Relaxed structures from a DFT study of the reaction Si-H* + Si2H6 → Si-SiH3* + SiH4 (ligand exchange on a hydrogen-ended surface) on Si(100)-(2×1), with one H on each dimer atom

They can include metastable forms, forms that only their symmetry keeps from distorting, and reference structures, such as a clean host or a free molecule. Many lattices were held, and may come from another functional. Learned potentials proposed many of the starting structures, and made any amorphous part.

A slab (30 H and 58 Si atoms), relaxed in r2SCAN+rVV10 with the first 32 atoms held:
88
Lattice="10.8715 0 0 0 10.8715 0 0 0 27.5" pbc="T T F"
H 0.806 0.806 6.005
H 6.239 0.804 6
H 1.912 1.912 6.005
H 7.35 1.914 6
H 3.524 3.524 6.005
H 8.957 3.522 6
H 4.63 4.63 6.005
H 10.068 4.632 6
H 0.804 6.239 6
H 6.242 6.242 6.005
H 7.348 7.348 6.005
H 1.914 7.35 6
H 3.522 8.957 6
H 8.959 8.959 6.005
H 4.632 10.068 6
H 10.066 10.066 6.005
Si 0 0 6.928
Si 5.436 0 6.928
Si 2.718 2.718 6.928
Si 8.154 2.718 6.928
Si 0 5.436 6.928
Si 5.436 5.436 6.928
Si 2.718 8.154 6.928
Si 8.154 8.154 6.928
Si 4.077 1.359 8.287
Si 9.513 1.359 8.287
Si 1.359 4.077 8.287
Si 6.795 4.077 8.287
Si 4.077 6.795 8.287
Si 9.513 6.795 8.287
Si 1.359 9.513 8.287
Si 6.795 9.513 8.287
Si 8.13 0.023 9.642
Si 5.458 2.694 9.641
Si 10.848 2.743 9.642
Si 8.177 5.413 9.642
Si 2.693 5.459 9.642
Si 0.023 8.129 9.641
Si 5.413 8.177 9.643
Si 2.744 10.848 9.64
Si 1.364 1.361 10.907
Si 4.076 4.077 10.912
Si 6.796 6.795 10.916
Si 9.512 9.51 10.913
Si 6.794 1.358 11.081
Si 9.512 4.078 11.083
Si 1.358 6.795 11.082
Si 4.077 9.512 11.083
Si 0.007 0 12.214
Si 2.716 2.72 12.228
Si 5.435 5.434 12.225
Si 8.154 8.155 12.234
Si 5.434 0.001 12.485
Si 8.152 2.717 12.48
Si 10.868 5.44 12.486
Si 2.716 8.154 12.482
Si 9.594 1.273 13.699
Si 3.997 1.438 13.722
Si 1.432 4.001 13.72
Si 6.714 4.151 13.718
Si 4.154 6.717 13.716
Si 9.434 6.876 13.732
Si 6.872 9.438 13.726
Si 1.278 9.594 13.715
Si 2.206 0.509 14.937
Si 0.5 2.207 14.931
Si 4.924 3.229 14.94
Si 3.222 4.931 14.937
Si 7.639 5.938 14.936
Si 5.939 7.645 14.941
Si 10.361 8.674 14.943
Si 8.656 10.381 14.951
H 2.58 0.13 16.331
H 0.113 2.579 16.325
H 5.295 2.857 16.336
H 2.848 5.311 16.331
H 8.015 5.533 16.323
H 5.549 8.017 16.333
H 10.765 8.307 16.332
H 7.78 1.782 16.932
Si 8.062 0.326 17.063
H 8.239 8.155 17.346
H 6.85 10.527 17.599
H 9.172 0.146 18.032
H 6.962 6.653 18.743
Si 8.201 7.458 18.655
H 9.383 6.574 18.767
H 8.225 8.466 19.741

A slab (30 H and 58 Si atoms), relaxed in r2SCAN+rVV10 with the first 32 atoms held:
88
Lattice="10.8715 0 0 0 10.8715 0 0 0 27.5" pbc="T T F"
H 0.806 0.806 6.005
H 6.239 0.804 6
H 1.912 1.912 6.005
H 7.35 1.914 6
H 3.524 3.524 6.005
H 8.957 3.522 6
H 4.63 4.63 6.005
H 10.068 4.632 6
H 0.804 6.239 6
H 6.242 6.242 6.005
H 7.348 7.348 6.005
H 1.914 7.35 6
H 3.522 8.957 6
H 8.959 8.959 6.005
H 4.632 10.068 6
H 10.066 10.066 6.005
Si 0 0 6.928
Si 5.436 0 6.928
Si 2.718 2.718 6.928
Si 8.154 2.718 6.928
Si 0 5.436 6.928
Si 5.436 5.436 6.928
Si 2.718 8.154 6.928
Si 8.154 8.154 6.928
Si 4.077 1.359 8.287
Si 9.513 1.359 8.287
Si 1.359 4.077 8.287
Si 6.795 4.077 8.287
Si 4.077 6.795 8.287
Si 9.513 6.795 8.287
Si 1.359 9.513 8.287
Si 6.795 9.513 8.287
Si 8.13 0.024 9.643
Si 5.459 2.694 9.643
Si 10.847 2.741 9.641
Si 8.177 5.411 9.641
Si 2.695 5.459 9.642
Si 0.023 8.131 9.642
Si 5.413 8.178 9.641
Si 2.742 10.849 9.641
Si 1.359 1.36 10.912
Si 4.077 4.076 10.915
Si 6.795 6.795 10.911
Si 9.512 9.513 10.915
Si 6.795 1.359 11.084
Si 9.508 4.072 11.081
Si 1.359 6.795 11.08
Si 4.082 9.518 11.08
Si 0 0.003 12.227
Si 2.717 2.716 12.228
Si 5.438 5.436 12.226
Si 8.152 8.153 12.227
Si 5.438 0.003 12.49
Si 8.151 2.715 12.49
Si 10.867 5.431 12.473
Si 2.723 8.159 12.472
Si 9.593 1.281 13.728
Si 3.996 1.438 13.728
Si 1.427 3.999 13.712
Si 6.716 4.157 13.726
Si 4.156 6.727 13.709
Si 9.435 6.863 13.711
Si 6.873 9.433 13.726
Si 1.291 9.592 13.709
Si 2.207 0.507 14.942
Si 0.509 2.212 14.943
Si 4.901 3.254 14.922
Si 3.205 4.951 14.921
Si 7.647 5.945 14.942
Si 5.942 7.644 14.941
Si 10.386 8.64 14.92
Si 8.69 10.336 14.922
H 5.595 0.154 16.218
H 2.577 0.122 16.335
H 0.138 2.594 16.337
H 7.997 2.558 16.272
H 5.238 2.92 16.338
H 2.835 5.323 16.318
H 8.03 5.573 16.335
H 5.559 8.014 16.335
H 10.759 8.269 16.317
H 8.353 10.67 16.338
Si 5.942 0.519 17.619
Si 7.61 2.17 17.655
H 4.707 1.006 18.286
H 6.404 10.162 18.314
H 8.825 1.673 18.351
H 7.127 3.386 18.357

A slab (30 H and 58 Si atoms), relaxed in r2SCAN+rVV10 with the first 32 atoms held:
88
Lattice="10.8715 0 0 0 10.8715 0 0 0 27.5" pbc="T T F"
H 0.806 0.806 6.005
H 6.239 0.804 6
H 1.912 1.912 6.005
H 7.35 1.914 6
H 3.524 3.524 6.005
H 8.957 3.522 6
H 4.63 4.63 6.005
H 10.068 4.632 6
H 0.804 6.239 6
H 6.242 6.242 6.005
H 7.348 7.348 6.005
H 1.914 7.35 6
H 3.522 8.957 6
H 8.959 8.959 6.005
H 4.632 10.068 6
H 10.066 10.066 6.005
Si 0 0 6.928
Si 5.436 0 6.928
Si 2.718 2.718 6.928
Si 8.154 2.718 6.928
Si 0 5.436 6.928
Si 5.436 5.436 6.928
Si 2.718 8.154 6.928
Si 8.154 8.154 6.928
Si 4.077 1.359 8.287
Si 9.513 1.359 8.287
Si 1.359 4.077 8.287
Si 6.795 4.077 8.287
Si 4.077 6.795 8.287
Si 9.513 6.795 8.287
Si 1.359 9.513 8.287
Si 6.795 9.513 8.287
Si 8.13 0.023 9.643
Si 5.46 2.694 9.643
Si 10.847 2.741 9.641
Si 8.177 5.411 9.641
Si 2.695 5.458 9.642
Si 0.023 8.131 9.642
Si 5.413 8.178 9.64
Si 2.742 10.849 9.64
Si 1.359 1.359 10.911
Si 4.077 4.075 10.915
Si 6.795 6.795 10.911
Si 9.512 9.513 10.915
Si 6.795 1.359 11.084
Si 9.507 4.071 11.08
Si 1.359 6.794 11.08
Si 4.081 9.517 11.079
Si 0 0.002 12.227
Si 2.717 2.715 12.227
Si 5.438 5.436 12.226
Si 8.152 8.152 12.226
Si 5.438 0.002 12.489
Si 8.151 2.714 12.491
Si 10.867 5.43 12.473
Si 2.723 8.159 12.472
Si 9.593 1.28 13.728
Si 3.997 1.437 13.728
Si 1.427 3.998 13.712
Si 6.716 4.157 13.727
Si 4.156 6.726 13.709
Si 9.434 6.861 13.711
Si 6.873 9.431 13.725
Si 1.291 9.591 13.71
Si 2.208 0.506 14.942
Si 0.51 2.21 14.943
Si 4.9 3.254 14.922
Si 3.205 4.95 14.92
Si 7.647 5.944 14.942
Si 5.942 7.643 14.941
Si 10.385 8.639 14.92
Si 8.688 10.335 14.922
H 5.578 0.168 16.237
H 2.577 0.122 16.336
H 8.001 2.546 16.253
H 0.142 2.591 16.339
H 5.236 2.92 16.339
H 2.835 5.323 16.317
H 8.029 5.573 16.336
H 5.558 8.015 16.334
H 10.756 8.268 16.317
H 8.351 10.668 16.338
Si 5.955 0.523 17.632
Si 7.619 2.179 17.643
H 4.735 1.001 18.333
H 8.836 1.694 18.344
H 7.137 3.407 18.326
H 6.436 10.162 18.305

A slab (30 H and 58 Si atoms), relaxed in r2SCAN+rVV10 with the first 32 atoms held:
88
Lattice="10.8715 0 0 0 10.8715 0 0 0 27.5" pbc="T T F"
H 0.806 0.806 6.005
H 6.239 0.804 6
H 1.912 1.912 6.005
H 7.35 1.914 6
H 3.524 3.524 6.005
H 8.957 3.522 6
H 4.63 4.63 6.005
H 10.068 4.632 6
H 0.804 6.239 6
H 6.242 6.242 6.005
H 7.348 7.348 6.005
H 1.914 7.35 6
H 3.522 8.957 6
H 8.959 8.959 6.005
H 4.632 10.068 6
H 10.066 10.066 6.005
Si 0 0 6.928
Si 5.436 0 6.928
Si 2.718 2.718 6.928
Si 8.154 2.718 6.928
Si 0 5.436 6.928
Si 5.436 5.436 6.928
Si 2.718 8.154 6.928
Si 8.154 8.154 6.928
Si 4.077 1.359 8.287
Si 9.513 1.359 8.287
Si 1.359 4.077 8.287
Si 6.795 4.077 8.287
Si 4.077 6.795 8.287
Si 9.513 6.795 8.287
Si 1.359 9.513 8.287
Si 6.795 9.513 8.287
Si 8.13 0.023 9.643
Si 5.459 2.693 9.641
Si 10.848 2.741 9.642
Si 8.177 5.413 9.641
Si 2.694 5.459 9.642
Si 0.021 8.13 9.641
Si 5.413 8.178 9.642
Si 2.743 10.849 9.641
Si 1.362 1.359 10.911
Si 4.076 4.073 10.912
Si 6.796 6.796 10.914
Si 9.51 9.511 10.915
Si 6.793 1.358 11.083
Si 9.511 4.077 11.08
Si 1.356 6.795 11.08
Si 4.079 9.515 11.081
Si 0.004 -0.001 12.221
Si 2.718 2.716 12.23
Si 5.438 5.431 12.221
Si 8.15 8.156 12.235
Si 5.435 0.002 12.488
Si 8.151 2.719 12.481
Si 10.868 5.436 12.481
Si 2.717 8.157 12.475
Si 9.595 1.284 13.708
Si 3.998 1.437 13.729
Si 1.433 4.001 13.718
Si 6.716 4.154 13.723
Si 4.151 6.715 13.702
Si 9.433 6.87 13.724
Si 6.87 9.44 13.733
Si 1.284 9.591 13.716
Si 2.205 0.507 14.941
Si 0.504 2.211 14.935
Si 4.92 3.236 14.938
Si 3.22 4.937 14.931
Si 7.641 5.943 14.944
Si 5.934 7.639 14.927
Si 10.372 8.657 14.935
Si 8.68 10.364 14.928
H 2.574 0.125 16.336
H 0.118 2.589 16.326
H 5.286 2.881 16.34
H 2.848 5.322 16.324
H 8.012 5.57 16.341
H 5.515 7.999 16.313
H 10.749 8.287 16.332
H 5.512 10.82 16.328
H 8.346 10.765 16.325
Si 5.868 0.122 17.763
H 7.844 8.474 17.761
H 6.813 1.26 17.878
H 4.63 0.461 18.513
Si 6.828 9.062 18.67
H 5.792 8.035 18.947
H 7.495 9.416 19.949

A slab (30 H and 58 Si atoms), relaxed in r2SCAN+rVV10 with the first 32 atoms held:
88
Lattice="10.8715 0 0 0 10.8715 0 0 0 27.5" pbc="T T F"
H 0.806 0.806 6.006
H 6.239 0.804 6
H 1.912 1.912 6.006
H 7.35 1.914 6
H 3.524 3.524 6.006
H 8.957 3.522 6
H 4.63 4.63 6.006
H 10.068 4.632 6
H 0.804 6.239 6
H 6.242 6.242 6.006
H 7.348 7.348 6.006
H 1.914 7.35 6
H 3.522 8.957 6
H 8.959 8.959 6.006
H 4.632 10.068 6
H 10.066 10.066 6.006
Si 0 0 6.928
Si 5.436 0 6.928
Si 2.718 2.718 6.928
Si 8.154 2.718 6.928
Si 0 5.436 6.928
Si 5.436 5.436 6.928
Si 2.718 8.154 6.928
Si 8.154 8.154 6.928
Si 4.077 1.359 8.287
Si 9.513 1.359 8.287
Si 1.359 4.077 8.287
Si 6.795 4.077 8.287
Si 4.077 6.795 8.287
Si 9.513 6.795 8.287
Si 1.359 9.513 8.287
Si 6.795 9.513 8.287
Si 8.13 0.024 9.643
Si 5.459 2.695 9.643
Si 10.847 2.741 9.641
Si 8.177 5.412 9.641
Si 2.695 5.459 9.642
Si 0.023 8.131 9.642
Si 5.413 8.178 9.641
Si 2.742 10.85 9.641
Si 1.36 1.36 10.911
Si 4.077 4.077 10.915
Si 6.795 6.796 10.911
Si 9.512 9.513 10.915
Si 6.796 1.36 11.085
Si 9.508 4.072 11.081
Si 1.36 6.795 11.08
Si 4.082 9.519 11.079
Si 0.001 0.002 12.226
Si 2.717 2.717 12.228
Si 5.438 5.437 12.226
Si 8.152 8.153 12.227
Si 5.439 0.004 12.489
Si 8.151 2.716 12.491
Si 10.867 5.432 12.473
Si 2.724 8.16 12.472
Si 9.594 1.281 13.726
Si 3.997 1.438 13.727
Si 1.427 4 13.712
Si 6.717 4.158 13.727
Si 4.156 6.728 13.71
Si 9.435 6.863 13.711
Si 6.873 9.434 13.726
Si 1.292 9.592 13.709
Si 2.209 0.507 14.942
Si 0.51 2.212 14.943
Si 4.901 3.255 14.921
Si 3.205 4.951 14.921
Si 7.647 5.946 14.942
Si 5.943 7.645 14.942
Si 10.387 8.641 14.92
Si 8.69 10.336 14.921
H 5.597 0.155 16.224
H 7.998 2.56 16.23
H 2.579 0.123 16.335
H 0.139 2.594 16.336
H 5.237 2.92 16.338
H 2.834 5.322 16.318
H 8.03 5.575 16.336
H 5.56 8.016 16.335
H 10.758 8.27 16.317
H 8.356 10.671 16.338
Si 5.963 0.529 17.617
Si 7.625 2.186 17.621
H 4.737 1.013 18.301
H 8.848 1.702 18.312
H 7.143 3.409 18.314
H 6.44 10.176 18.311

A slab (26 H and 57 Si atoms), relaxed in r2SCAN+rVV10 with the first 32 atoms held:
83
Lattice="10.8715 0 0 0 10.8715 0 0 0 27.5" pbc="T T F"
H 0.806 0.806 6.005
H 6.239 0.804 6
H 1.912 1.912 6.005
H 7.35 1.914 6
H 3.524 3.524 6.005
H 8.957 3.522 6
H 4.63 4.63 6.005
H 10.068 4.632 6
H 0.804 6.239 6
H 6.242 6.242 6.005
H 7.348 7.348 6.005
H 1.914 7.35 6
H 3.522 8.957 6
H 8.959 8.959 6.005
H 4.632 10.068 6
H 10.066 10.066 6.005
Si 0 0 6.928
Si 5.436 0 6.928
Si 2.718 2.718 6.928
Si 8.154 2.718 6.928
Si 0 5.436 6.928
Si 5.436 5.436 6.928
Si 2.718 8.154 6.928
Si 8.154 8.154 6.928
Si 4.077 1.359 8.287
Si 9.513 1.359 8.287
Si 1.359 4.077 8.287
Si 6.795 4.077 8.287
Si 4.077 6.795 8.287
Si 9.513 6.795 8.287
Si 1.359 9.513 8.287
Si 6.795 9.513 8.287
Si 8.13 0.024 9.642
Si 5.459 2.694 9.642
Si 10.848 2.741 9.642
Si 8.177 5.412 9.641
Si 2.695 5.459 9.642
Si 0.023 8.131 9.642
Si 5.412 8.177 9.642
Si 2.743 10.848 9.641
Si 1.361 1.36 10.911
Si 4.077 4.077 10.914
Si 6.794 6.793 10.912
Si 9.512 9.513 10.914
Si 6.794 1.359 11.082
Si 9.511 4.076 11.081
Si 1.359 6.796 11.081
Si 4.078 9.514 11.082
Si 0.003 0.002 12.224
Si 2.718 2.718 12.227
Si 5.437 5.435 12.228
Si 8.152 8.153 12.226
Si 5.435 0.002 12.485
Si 8.151 2.718 12.484
Si 10.869 5.437 12.479
Si 2.718 8.155 12.481
Si 9.591 1.279 13.714
Si 3.997 1.438 13.724
Si 1.433 4.001 13.715
Si 6.715 4.153 13.725
Si 4.154 6.719 13.718
Si 9.432 6.87 13.718
Si 6.873 9.434 13.718
Si 1.283 9.594 13.718
Si 2.206 0.511 14.941
Si 0.504 2.214 14.936
Si 4.92 3.232 14.941
Si 3.219 4.933 14.934
Si 7.644 5.943 14.941
Si 5.941 7.647 14.939
Si 10.363 8.662 14.929
Si 8.661 10.366 14.944
H 2.583 0.133 16.335
H 0.127 2.598 16.327
H 5.286 2.864 16.34
H 2.84 5.311 16.327
H 8.025 5.564 16.334
H 5.559 8.025 16.332
H 10.739 8.286 16.324
Si 8.133 0.1 17.134
H 7.055 1.124 17.141
H 9.334 0.665 17.801
H 7.676 9.785 17.901

A slab (26 H and 57 Si atoms), relaxed in r2SCAN+rVV10 with the first 32 atoms held:
83
Lattice="10.8715 0 0 0 10.8715 0 0 0 27.5" pbc="T T F"
H 0.806 0.806 6.006
H 6.239 0.804 6
H 1.912 1.912 6.006
H 7.35 1.914 6
H 3.524 3.524 6.006
H 8.957 3.522 6
H 4.63 4.63 6.006
H 10.068 4.632 6
H 0.804 6.239 6
H 6.242 6.242 6.006
H 7.348 7.348 6.006
H 1.914 7.35 6
H 3.522 8.957 6
H 8.959 8.959 6.006
H 4.632 10.068 6
H 10.066 10.066 6.006
Si 0 0 6.928
Si 5.436 0 6.928
Si 2.718 2.718 6.928
Si 8.154 2.718 6.928
Si 0 5.436 6.928
Si 5.436 5.436 6.928
Si 2.718 8.154 6.928
Si 8.154 8.154 6.928
Si 4.077 1.359 8.287
Si 9.513 1.359 8.287
Si 1.359 4.077 8.287
Si 6.795 4.077 8.287
Si 4.077 6.795 8.287
Si 9.513 6.795 8.287
Si 1.359 9.513 8.287
Si 6.795 9.513 8.287
Si 8.13 0.024 9.643
Si 5.459 2.695 9.642
Si 10.848 2.741 9.642
Si 8.177 5.412 9.641
Si 2.694 5.46 9.642
Si 0.023 8.131 9.642
Si 5.412 8.178 9.642
Si 2.743 10.848 9.641
Si 1.361 1.36 10.912
Si 4.077 4.077 10.914
Si 6.794 6.793 10.911
Si 9.512 9.513 10.914
Si 6.794 1.36 11.082
Si 9.511 4.076 11.082
Si 1.359 6.796 11.082
Si 4.077 9.514 11.082
Si 0.002 0.001 12.224
Si 2.718 2.718 12.228
Si 5.436 5.436 12.227
Si 8.152 8.152 12.224
Si 5.435 0.002 12.485
Si 8.152 2.718 12.484
Si 10.869 5.436 12.48
Si 2.718 8.156 12.481
Si 9.592 1.279 13.716
Si 3.998 1.439 13.724
Si 1.433 4.001 13.717
Si 6.716 4.155 13.724
Si 4.154 6.72 13.717
Si 9.432 6.871 13.718
Si 6.874 9.434 13.717
Si 1.283 9.594 13.718
Si 2.208 0.51 14.941
Si 0.505 2.213 14.937
Si 4.922 3.233 14.94
Si 3.221 4.934 14.934
Si 7.644 5.945 14.941
Si 5.941 7.648 14.938
Si 10.364 8.663 14.929
Si 8.661 10.365 14.943
H 2.583 0.132 16.335
H 0.129 2.596 16.33
H 5.289 2.867 16.338
H 2.843 5.313 16.327
H 8.023 5.569 16.335
H 5.558 8.024 16.331
H 10.739 8.287 16.325
Si 8.099 0.054 17.136
H 7.043 1.099 17.146
H 9.291 0.573 17.854
H 7.594 9.728 17.856

A slab (26 H and 57 Si atoms), relaxed in r2SCAN+rVV10 with the first 32 atoms held:
83
Lattice="10.8715 0 0 0 10.8715 0 0 0 27.5" pbc="T T F"
H 0.806 0.806 6.005
H 6.239 0.804 6
H 1.912 1.912 6.005
H 7.35 1.914 6
H 3.524 3.524 6.005
H 8.957 3.522 6
H 4.63 4.63 6.005
H 10.068 4.632 6
H 0.804 6.239 6
H 6.242 6.242 6.005
H 7.348 7.348 6.005
H 1.914 7.35 6
H 3.522 8.957 6
H 8.959 8.959 6.005
H 4.632 10.068 6
H 10.066 10.066 6.005
Si 0 0 6.928
Si 5.436 0 6.928
Si 2.718 2.718 6.928
Si 8.154 2.718 6.928
Si 0 5.436 6.928
Si 5.436 5.436 6.928
Si 2.718 8.154 6.928
Si 8.154 8.154 6.928
Si 4.077 1.359 8.287
Si 9.513 1.359 8.287
Si 1.359 4.077 8.287
Si 6.795 4.077 8.287
Si 4.077 6.795 8.287
Si 9.513 6.795 8.287
Si 1.359 9.513 8.287
Si 6.795 9.513 8.287
Si 8.13 0.024 9.642
Si 5.459 2.695 9.642
Si 10.848 2.741 9.641
Si 8.177 5.411 9.641
Si 2.694 5.46 9.642
Si 0.023 8.131 9.642
Si 5.412 8.177 9.642
Si 2.742 10.848 9.641
Si 1.36 1.36 10.912
Si 4.077 4.077 10.914
Si 6.794 6.793 10.911
Si 9.512 9.513 10.914
Si 6.794 1.36 11.082
Si 9.511 4.076 11.081
Si 1.359 6.796 11.081
Si 4.077 9.514 11.082
Si 0.001 0.002 12.226
Si 2.717 2.718 12.227
Si 5.436 5.436 12.227
Si 8.152 8.152 12.223
Si 5.435 0.003 12.484
Si 8.151 2.719 12.484
Si 10.869 5.436 12.479
Si 2.718 8.156 12.481
Si 9.589 1.28 13.717
Si 3.997 1.439 13.724
Si 1.433 4.001 13.716
Si 6.715 4.155 13.724
Si 4.154 6.719 13.716
Si 9.431 6.871 13.717
Si 6.873 9.434 13.714
Si 1.282 9.594 13.718
Si 2.207 0.511 14.941
Si 0.504 2.213 14.938
Si 4.921 3.232 14.94
Si 3.22 4.934 14.933
Si 7.643 5.946 14.941
Si 5.94 7.648 14.937
Si 10.363 8.662 14.928
Si 8.66 10.363 14.943
H 2.586 0.133 16.334
H 0.127 2.596 16.33
H 5.288 2.865 16.339
H 2.841 5.312 16.327
H 8.023 5.571 16.335
H 5.558 8.027 16.329
H 10.736 8.285 16.324
Si 8.099 0.045 17.14
H 6.981 1.024 17.161
H 9.27 0.643 17.832
H 7.685 9.696 17.877
